Relaxed structures from a DFT study of Al on Si's site at the C core of the Lomer edge dislocation in SiC (F-43m)

They can include metastable forms and reference structures, such as a clean host or a free molecule. Learned potentials proposed many of the starting structures, and made any amorphous part.

The defect in the dipole's cell (AlC280Si279, net moment 0.8 μB), relaxed in r2SCAN:
560
Lattice="15.3561 -15.482 -1.5404 15.3562 15.482 1.5401 0 0 12.3218" pbc="T T T"
C 23.544 -3.75 -0.06
Si 15.321 -13.817 0.001
C 16.974 -12.723 0
C 13.923 -12.648 0
Si 15.752 -9.396 0
Si 18.832 -9.441 0
Si 12.739 -9.322 0
Si 9.729 -9.211 0
C 20.432 -8.354 0
C 14.277 -8.266 0
C 17.315 -8.304 0
C 8.188 -8.197 0
C 11.271 -8.21 0
Si 6.649 -5.163 0
Si 9.726 -5.163 0
Si 12.735 -5.074 0
Si 15.733 -4.989 0
Si 18.827 -4.945 0.001
Si 21.986 -4.878 -0.009
Si 25.102 -4.878 -0.008
C 8.188 -4.178 0
C 5.178 -4.06 0.001
C 11.197 -4.06 0
C 14.162 -3.906 0
C 17.212 -3.859 0
C 20.339 -3.788 0.001
C 26.749 -3.789 0.002
Si 7.037 -1.04 0.001
Si 9.337 -1.041 0
Si 4.181 -0.676 0.001
Si 12.192 -0.675 0
Si 1.132 -0.581 0.001
Si 15.241 -0.58 0
Si 18.344 -0.512 0
Si 28.743 -0.512 0.002
Si 21.522 -0.363 0.01
Si 25.566 -0.364 0.011
C 15.077 -14.901 1.541
Si 14.079 -11.563 1.541
Si 17.128 -11.63 1.541
C 18.762 -10.561 1.54
C 15.668 -10.488 1.541
C 12.678 -10.376 1.54
Si 8.187 -7.185 1.54
Si 11.273 -7.189 1.54
Si 14.289 -7.197 1.54
Si 17.33 -7.191 1.54
Si 20.443 -7.199 1.54
Si 23.544 -7.203 1.54
C 6.641 -6.178 1.541
C 9.735 -6.178 1.54
C 12.778 -6.12 1.54
C 15.788 -6.082 1.54
C 18.868 -6.074 1.54
C 21.99 -6.038 1.54
Si 8.187 -3.176 1.54
Si 5.251 -3.018 1.541
Si 11.123 -3.018 1.54
Si 14.034 -2.821 1.54
Si 17.085 -2.756 1.54
Si 20.245 -2.649 1.54
Si 26.844 -2.649 1.541
Al 23.544 -2.504 1.54
C 6.772 -2.05 1.541
C 9.603 -2.05 1.54
C 3.934 -1.758 1.541
C 12.44 -1.757 1.54
C 15.453 -1.667 1.54
C 18.534 -1.605 1.54
C 28.554 -1.606 1.541
C 21.674 -1.426 1.54
C 25.414 -1.426 1.541
Si 6.238 1.437 1.541
Si 10.134 1.438 1.54
Si 3.054 1.6 1.541
Si 13.32 1.601 1.54
Si 16.409 1.665 1.54
Si 19.428 1.76 1.54
Si 27.659 1.76 1.541
Si 22.255 2.076 1.54
Si 24.833 2.076 1.541
C 8.188 2.408 1.541
C 4.783 2.655 1.541
C 11.591 2.655 1.54
C 14.757 2.759 1.54
C 17.809 2.834 1.54
C 20.702 3.045 1.54
C 26.386 3.045 1.54
C 23.544 3.319 1.54
Si 6.624 5.947 1.54
Si 9.751 5.948 1.54
Si 12.899 6.041 1.541
Si 15.979 6.086 1.541
Si 18.992 6.16 1.54
Si 22.002 6.271 1.54
C 8.188 7.108 1.54
C 11.299 7.127 1.541
C 14.416 7.178 1.541
C 17.454 7.216 1.541
C 20.46 7.273 1.541
Si 18.996 10.409 1.541
Si 12.904 10.537 1.542
Si 15.998 10.493 1.541
C 14.519 11.623 1.542
C 17.569 11.576 1.541
Si 15.32 -13.818 3.082
C 16.973 -12.724 3.081
C 13.922 -12.648 3.083
Si 15.752 -9.396 3.081
Si 18.832 -9.441 3.08
Si 12.739 -9.322 3.081
Si 9.729 -9.211 3.081
C 20.432 -8.354 3.081
C 14.277 -8.266 3.08
C 17.315 -8.304 3.08
C 8.188 -8.197 3.081
C 11.271 -8.209 3.081
Si 6.649 -5.163 3.081
Si 9.726 -5.163 3.08
Si 12.735 -5.074 3.08
Si 15.733 -4.989 3.08
Si 18.827 -4.945 3.079
Si 21.986 -4.878 3.089
Si 25.102 -4.878 3.09
C 8.188 -4.178 3.081
C 5.178 -4.06 3.082
C 11.197 -4.06 3.08
C 14.162 -3.906 3.08
C 17.212 -3.859 3.08
C 20.339 -3.788 3.079
C 23.544 -3.75 3.141
C 26.749 -3.788 3.08
Si 7.037 -1.04 3.081
Si 9.337 -1.041 3.08
Si 4.181 -0.676 3.081
Si 12.191 -0.675 3.08
Si 1.133 -0.581 3.081
Si 15.241 -0.58 3.08
Si 18.344 -0.512 3.079
Si 28.743 -0.512 3.08
Si 21.522 -0.363 3.07
Si 25.566 -0.363 3.071
C 5.901 0.377 3.081
C 10.473 0.378 3.08
C 2.804 0.517 3.081
C 13.569 0.518 3.08
C 16.654 0.581 3.081
C 19.741 0.688 3.087
C 27.346 0.688 3.088
C 22.725 1.065 3.081
C 24.363 1.064 3.082
Si 8.188 3.58 3.081
Si 4.911 3.763 3.081
Si 11.464 3.763 3.081
Si 14.602 3.852 3.081
Si 17.652 3.919 3.081
Si 20.608 4.095 3.08
Si 26.48 4.095 3.081
Si 23.544 4.281 3.081
C 6.597 4.782 3.081
C 9.778 4.782 3.081
C 12.969 4.921 3.081
C 16.064 4.993 3.081
C 19.054 5.106 3.081
C 22.013 5.267 3.081
C 25.075 5.267 3.081
Si 11.289 8.283 3.081
Si 14.402 8.291 3.081
Si 17.442 8.285 3.081
Si 20.458 8.294 3.081
C 9.742 9.444 3.081
C 12.863 9.408 3.081
C 15.943 9.399 3.081
C 18.953 9.362 3.081
Si 14.645 12.726 3.081
Si 17.695 12.661 3.081
C 16.278 13.815 3.081
C 15.07 -14.904 4.621
Si 14.078 -11.563 4.622
Si 17.127 -11.631 4.621
C 18.761 -10.561 4.621
C 15.667 -10.488 4.621
C 12.677 -10.376 4.621
Si 8.187 -7.185 4.621
Si 11.273 -7.189 4.621
Si 14.289 -7.197 4.621
Si 17.329 -7.191 4.62
Si 20.438 -7.206 4.623
Si 23.544 -7.209 4.623
C 6.641 -6.178 4.621
C 9.735 -6.178 4.621
C 12.778 -6.119 4.62
C 15.787 -6.082 4.62
C 18.867 -6.075 4.62
C 21.981 -6.049 4.627
Si 8.187 -3.175 4.621
Si 5.25 -3.017 4.622
Si 11.124 -3.018 4.62
Si 14.038 -2.821 4.62
Si 17.095 -2.758 4.619
Si 20.258 -2.668 4.615
Si 26.831 -2.668 4.617
Si 23.545 -2.568 4.611
C 6.771 -2.05 4.622
C 9.604 -2.05 4.62
C 3.931 -1.758 4.622
C 12.443 -1.757 4.62
C 15.46 -1.667 4.62
C 18.554 -1.608 4.619
C 28.533 -1.609 4.621
C 21.764 -1.478 4.617
C 25.324 -1.479 4.617
Si 6.238 1.437 4.622
Si 10.135 1.438 4.621
Si 3.053 1.6 4.622
Si 13.321 1.6 4.621
Si 16.41 1.664 4.621
Si 19.429 1.761 4.622
Si 27.659 1.761 4.623
Si 22.254 2.077 4.618
Si 24.834 2.077 4.62
C 8.188 2.408 4.621
C 4.782 2.655 4.621
C 11.592 2.655 4.621
C 14.758 2.758 4.621
C 17.81 2.834 4.623
C 20.702 3.045 4.622
C 26.386 3.045 4.622
C 23.544 3.319 4.621
Si 6.624 5.947 4.621
Si 9.751 5.948 4.621
Si 12.899 6.041 4.621
Si 15.979 6.086 4.621
Si 18.992 6.16 4.621
Si 22.002 6.272 4.621
C 8.188 7.108 4.622
C 11.299 7.128 4.621
C 14.416 7.178 4.621
C 17.454 7.216 4.621
C 20.461 7.273 4.621
Si 18.996 10.409 4.621
Si 12.904 10.537 4.62
Si 15.998 10.493 4.622
C 14.519 11.623 4.621
C 17.569 11.576 4.622
Si 15.317 -13.82 6.162
C 13.918 -12.651 6.161
C 16.97 -12.725 6.161
Si 15.751 -9.396 6.161
Si 18.83 -9.443 6.162
Si 12.739 -9.321 6.161
Si 9.729 -9.21 6.161
C 20.43 -8.358 6.163
C 14.277 -8.266 6.161
C 17.315 -8.304 6.161
C 8.188 -8.196 6.161
C 11.271 -8.209 6.161
Si 6.648 -5.162 6.161
Si 9.726 -5.163 6.161
Si 12.735 -5.073 6.161
Si 15.733 -4.989 6.16
Si 18.824 -4.948 6.16
Si 21.969 -4.884 6.16
Si 25.119 -4.884 6.161
C 8.188 -4.178 6.161
C 5.178 -4.059 6.162
C 11.197 -4.06 6.16
C 14.163 -3.905 6.16
C 17.214 -3.859 6.16
C 20.339 -3.791 6.16
C 26.748 -3.791 6.161
C 23.544 -3.695 6.173
Si 7.037 -1.04 6.162
Si 9.337 -1.041 6.161
Si 4.179 -0.676 6.162
Si 12.194 -0.676 6.161
Si 1.128 -0.582 6.162
Si 15.246 -0.581 6.16
Si 18.353 -0.516 6.159
Si 28.734 -0.516 6.161
Si 21.55 -0.373 6.156
Si 25.539 -0.373 6.157
C 5.899 0.377 6.162
C 10.474 0.377 6.16
C 2.801 0.516 6.162
C 13.573 0.516 6.161
C 16.66 0.579 6.161
C 19.757 0.676 6.161
C 27.331 0.675 6.162
C 22.727 1.065 6.16
C 24.361 1.065 6.161
Si 8.188 3.579 6.161
Si 4.91 3.762 6.161
Si 11.465 3.762 6.161
Si 14.604 3.852 6.161
Si 17.653 3.919 6.162
Si 20.608 4.095 6.161
Si 26.48 4.096 6.162
Si 23.544 4.282 6.161
C 6.597 4.781 6.161
C 9.778 4.781 6.161
C 12.97 4.92 6.161
C 16.064 4.993 6.162
C 19.054 5.106 6.162
C 22.014 5.267 6.161
C 25.074 5.267 6.161
Si 11.294 8.276 6.164
Si 14.403 8.291 6.161
Si 17.442 8.285 6.162
Si 20.458 8.294 6.161
C 9.75 9.433 6.167
C 12.864 9.407 6.162
C 15.944 9.399 6.162
C 18.953 9.363 6.162
Si 14.636 12.724 6.161
Si 17.691 12.661 6.162
C 16.27 13.814 6.161
C 15.07 -14.904 7.702
Si 14.078 -11.564 7.701
Si 17.126 -11.631 7.701
C 18.76 -10.563 7.701
C 15.667 -10.489 7.7
C 12.677 -10.376 7.701
Si 8.187 -7.184 7.701
Si 11.273 -7.189 7.701
Si 14.289 -7.197 7.701
Si 17.328 -7.192 7.701
Si 20.437 -7.206 7.701
Si 23.544 -7.21 7.701
C 6.64 -6.177 7.702
C 9.735 -6.178 7.701
C 12.778 -6.119 7.701
C 15.788 -6.082 7.701
C 18.868 -6.075 7.701
C 21.987 -6.04 7.701
Si 8.187 -3.175 7.701
Si 5.25 -3.017 7.702
Si 11.124 -3.017 7.701
Si 14.039 -2.821 7.701
Si 17.096 -2.758 7.701
Si 20.258 -2.669 7.701
Si 26.83 -2.669 7.702
Si 23.545 -2.546 7.701
C 6.771 -2.05 7.702
C 9.604 -2.05 7.701
C 3.931 -1.758 7.702
C 12.444 -1.757 7.701
C 15.462 -1.668 7.701
C 18.557 -1.61 7.701
C 28.53 -1.61 7.702
C 21.77 -1.48 7.701
C 25.317 -1.48 7.702
Si 6.237 1.436 7.702
Si 10.136 1.437 7.701
Si 3.051 1.599 7.702
Si 13.323 1.599 7.701
Si 16.414 1.663 7.701
Si 19.436 1.755 7.701
Si 27.652 1.755 7.702
Si 22.255 2.078 7.7
Si 24.834 2.077 7.702
C 8.188 2.408 7.701
C 4.781 2.654 7.701
C 11.593 2.654 7.701
C 14.761 2.757 7.701
C 17.814 2.83 7.701
C 20.703 3.045 7.701
C 26.385 3.045 7.701
C 23.544 3.318 7.701
Si 6.623 5.944 7.702
Si 9.752 5.945 7.702
Si 12.901 6.039 7.702
Si 15.98 6.086 7.702
Si 18.992 6.161 7.701
Si 22.002 6.272 7.701
C 8.188 7.105 7.703
C 11.301 7.124 7.703
C 14.416 7.177 7.702
C 17.454 7.216 7.702
C 20.461 7.273 7.702
Si 18.995 10.409 7.702
Si 12.908 10.533 7.701
Si 15.998 10.493 7.702
C 14.517 11.623 7.702
C 17.567 11.576 7.702
Si 15.32 -13.818 9.242
C 16.972 -12.724 9.241
C 13.922 -12.648 9.239
Si 15.751 -9.397 9.241
Si 18.83 -9.443 9.241
Si 12.739 -9.322 9.241
Si 9.729 -9.211 9.241
C 20.43 -8.358 9.24
C 14.277 -8.266 9.241
C 17.315 -8.304 9.241
C 8.188 -8.197 9.241
C 11.271 -8.209 9.241
Si 6.648 -5.163 9.242
Si 9.726 -5.163 9.241
Si 12.735 -5.073 9.241
Si 15.733 -4.989 9.241
Si 18.824 -4.948 9.242
Si 21.969 -4.884 9.242
Si 25.119 -4.884 9.242
C 8.187 -4.178 9.242
C 5.178 -4.06 9.242
C 11.197 -4.06 9.241
C 14.163 -3.905 9.241
C 17.214 -3.859 9.241
C 20.339 -3.791 9.241
C 26.748 -3.791 9.242
C 23.544 -3.695 9.229
Si 7.037 -1.04 9.242
Si 9.337 -1.041 9.241
Si 4.179 -0.676 9.242
Si 12.194 -0.676 9.241
Si 1.128 -0.582 9.243
Si 15.246 -0.581 9.241
Si 18.353 -0.516 9.242
Si 28.734 -0.516 9.243
Si 21.55 -0.373 9.245
Si 25.539 -0.373 9.247
C 5.899 0.377 9.242
C 10.474 0.377 9.241
C 2.801 0.516 9.242
C 13.573 0.517 9.241
C 16.66 0.579 9.241
C 19.757 0.676 9.241
C 27.331 0.675 9.242
C 22.727 1.065 9.241
C 24.361 1.065 9.242
Si 8.188 3.578 9.242
Si 4.909 3.761 9.242
Si 11.466 3.761 9.241
Si 14.604 3.851 9.241
Si 17.653 3.919 9.24
Si 20.608 4.096 9.241
Si 26.479 4.095 9.242
Si 23.544 4.282 9.241
C 6.597 4.779 9.242
C 9.779 4.78 9.242
C 12.971 4.918 9.241
C 16.065 4.993 9.241
C 19.054 5.106 9.241
C 22.014 5.267 9.241
C 25.074 5.267 9.241
Si 11.295 8.276 9.242
Si 14.403 8.29 9.242
Si 17.442 8.285 9.242
Si 20.457 8.294 9.242
C 9.744 9.441 9.242
C 12.864 9.406 9.242
C 15.943 9.399 9.242
C 18.953 9.363 9.242
Si 14.635 12.723 9.242
Si 17.69 12.661 9.242
C 16.268 13.813 9.242
C 15.077 -14.901 10.782
Si 14.079 -11.563 10.782
Si 17.128 -11.63 10.782
C 18.762 -10.561 10.782
C 15.667 -10.488 10.781
C 12.678 -10.376 10.781
Si 8.187 -7.185 10.782
Si 11.273 -7.189 10.782
Si 14.289 -7.197 10.781
Si 17.329 -7.192 10.782
Si 20.438 -7.206 10.779
Si 23.544 -7.209 10.779
C 6.64 -6.178 10.782
C 9.735 -6.178 10.781
C 12.778 -6.12 10.781
C 15.787 -6.082 10.781
C 18.867 -6.075 10.781
C 21.981 -6.049 10.775
Si 8.187 -3.175 10.782
Si 5.25 -3.017 10.783
Si 11.124 -3.018 10.781
Si 14.038 -2.821 10.781
Si 17.095 -2.758 10.782
Si 20.258 -2.668 10.786
Si 26.831 -2.668 10.787
Si 23.545 -2.569 10.791
C 6.771 -2.05 10.782
C 9.604 -2.05 10.781
C 3.931 -1.758 10.783
C 12.443 -1.757 10.781
C 15.46 -1.667 10.782
C 18.554 -1.608 10.782
C 28.533 -1.609 10.783
C 21.764 -1.478 10.785
C 25.324 -1.479 10.786
Si 6.237 1.436 10.782
Si 10.135 1.437 10.781
Si 3.052 1.599 10.782
Si 13.321 1.6 10.781
Si 16.411 1.664 10.781
Si 19.429 1.761 10.78
Si 27.659 1.761 10.781
Si 22.254 2.077 10.783
Si 24.834 2.077 10.784
C 8.188 2.408 10.782
C 4.782 2.655 10.782
C 11.592 2.654 10.782
C 14.759 2.758 10.782
C 17.81 2.834 10.78
C 20.702 3.045 10.781
C 26.386 3.045 10.781
C 23.544 3.319 10.781
Si 6.623 5.944 10.781
Si 9.752 5.945 10.781
Si 12.901 6.039 10.781
Si 15.98 6.086 10.782
Si 18.992 6.16 10.781
Si 22.002 6.272 10.781
C 8.188 7.105 10.78
C 11.301 7.124 10.78
C 14.416 7.177 10.782
C 17.454 7.216 10.782
C 20.461 7.273 10.782
Si 18.995 10.409 10.782
Si 12.908 10.533 10.783
Si 15.998 10.493 10.783
C 14.517 11.623 10.783
C 17.567 11.576 10.783
C 5.901 0.377 12.323
C 10.473 0.378 12.322
C 2.804 0.517 12.323
C 13.57 0.517 12.322
C 16.654 0.581 12.321
C 19.742 0.688 12.315
C 27.346 0.688 12.316
C 22.725 1.065 12.321
C 24.363 1.064 12.322
Si 8.188 3.579 12.322
Si 4.91 3.762 12.322
Si 11.464 3.762 12.322
Si 14.603 3.852 12.322
Si 17.652 3.919 12.321
Si 20.608 4.095 12.321
Si 26.48 4.095 12.322
Si 23.544 4.281 12.322
C 6.597 4.781 12.322
C 9.778 4.782 12.322
C 12.969 4.921 12.322
C 16.064 4.993 12.322
C 19.054 5.105 12.322
C 22.013 5.267 12.322
C 25.074 5.267 12.322
Si 11.294 8.276 12.32
Si 14.403 8.29 12.323
Si 17.442 8.285 12.322
Si 20.458 8.294 12.322
C 9.75 9.433 12.316
C 12.864 9.407 12.323
C 15.944 9.399 12.323
C 18.953 9.362 12.323
Si 14.636 12.724 12.324
Si 17.691 12.661 12.323
C 16.27 13.814 12.323
